Relaxed surfaces of TiPtGe (F-43m)

Miller indices refer to the conventional cell with roughly a = 5.9 Å. A slab's termination, or an adsorbate's site, needn't be the most stable one. Unless it was free, the lattice is the bulk crystal's, which may come from another functional.

A (110) slab (5 Ge, 5 Pt and 5 Ti atoms), relaxed in r2SCAN+rVV10:
15
Lattice="4.1934 0 0 0 5.9304 0 0 0 23.0868" pbc="T T F"
Ge 0 2.934 7.338
Ti 0 5.894 7.367
Pt 2.097 1.443 7.474
Ti 2.097 2.998 9.427
Pt 0 4.496 9.455
Ge 2.097 5.923 9.466
Ti 0 0.037 11.543
Pt 2.097 1.494 11.543
Ge 0 2.982 11.543
Pt 0 4.496 13.631
Ge 2.097 5.923 13.621
Ti 2.097 2.998 13.66
Pt 2.097 1.443 15.612
Ge 0 2.934 15.748
Ti 0 5.894 15.719

A (110) slab with CO added as an adsorbate (1 C, 10 Ge, 1 O, 10 Pt and 10 Ti atoms), relaxed in r2SCAN+rVV10 with the first 18 atoms held:
32
Lattice="4.1934 5.9304 0 -4.1934 5.9304 0 0 0 23.0868" pbc="T T F"
Ge 0 2.934 6.088
Ti 0 5.894 6.117
Ge 0 8.865 6.088
Ti 0 11.824 6.117
Pt -2.097 7.374 6.224
Pt 2.097 7.374 6.224
Ti -2.097 2.998 8.177
Ti 2.097 2.998 8.177
Pt 0 4.496 8.205
Ge -2.097 5.923 8.216
Ge 2.097 5.923 8.216
Pt 0 10.427 8.205
Ti 0 0.037 10.293
Ge 0 2.982 10.293
Ti 0 5.968 10.293
Pt -2.097 7.425 10.293
Pt 2.097 7.425 10.293
Ge 0 8.912 10.293
Ge 2.098 5.93 12.33
Ti -2.083 3.035 12.377
Ti 2.077 2.978 12.415
Pt 0.015 4.489 12.382
Ge -2.109 5.909 12.398
Pt -0.027 10.407 12.4
Pt 2.094 7.431 14.326
Pt -2.133 7.333 14.397
Ge -0.049 8.74 14.381
Ge 0.027 2.914 14.48
Ti 0.048 5.839 14.552
Ti 4.146 5.874 14.573
C 1.823 5.608 15.597
O 2.892 5.242 16.085

A (110) slab with CO added as an adsorbate (1 C, 10 Ge, 1 O, 10 Pt and 10 Ti atoms), relaxed in r2SCAN+rVV10 with the first 18 atoms held:
32
Lattice="4.1934 5.9304 0 -4.1934 5.9304 0 0 0 23.0868" pbc="T T F"
Ge 0 2.934 6.088
Ti 0 5.894 6.117
Ge 0 8.865 6.088
Ti 0 11.824 6.117
Pt -2.097 7.374 6.224
Pt 2.097 7.374 6.224
Ti -2.097 2.998 8.177
Ti 2.097 2.998 8.177
Pt 0 4.496 8.205
Ge -2.097 5.923 8.216
Ge 2.097 5.923 8.216
Pt 0 10.427 8.205
Ti 0 0.037 10.293
Ge 0 2.982 10.293
Ti 0 5.968 10.293
Pt -2.097 7.425 10.293
Pt 2.097 7.425 10.293
Ge 0 8.912 10.293
Ti -2.097 2.982 12.41
Pt -0.003 4.494 12.369
Ge 2.097 5.915 12.375
Ge -2.097 5.987 12.41
Ti -2.097 8.881 12.447
Pt 0.003 10.424 12.369
Ti 0.029 5.841 14.447
Pt 2.096 7.402 14.371
Ti -0.029 11.774 14.447
Ge -0.02 3.078 14.573
Pt -2.097 7.337 14.585
Ge 0.022 9.01 14.574
C -2.082 7.091 16.471
O -2.068 7.045 17.62
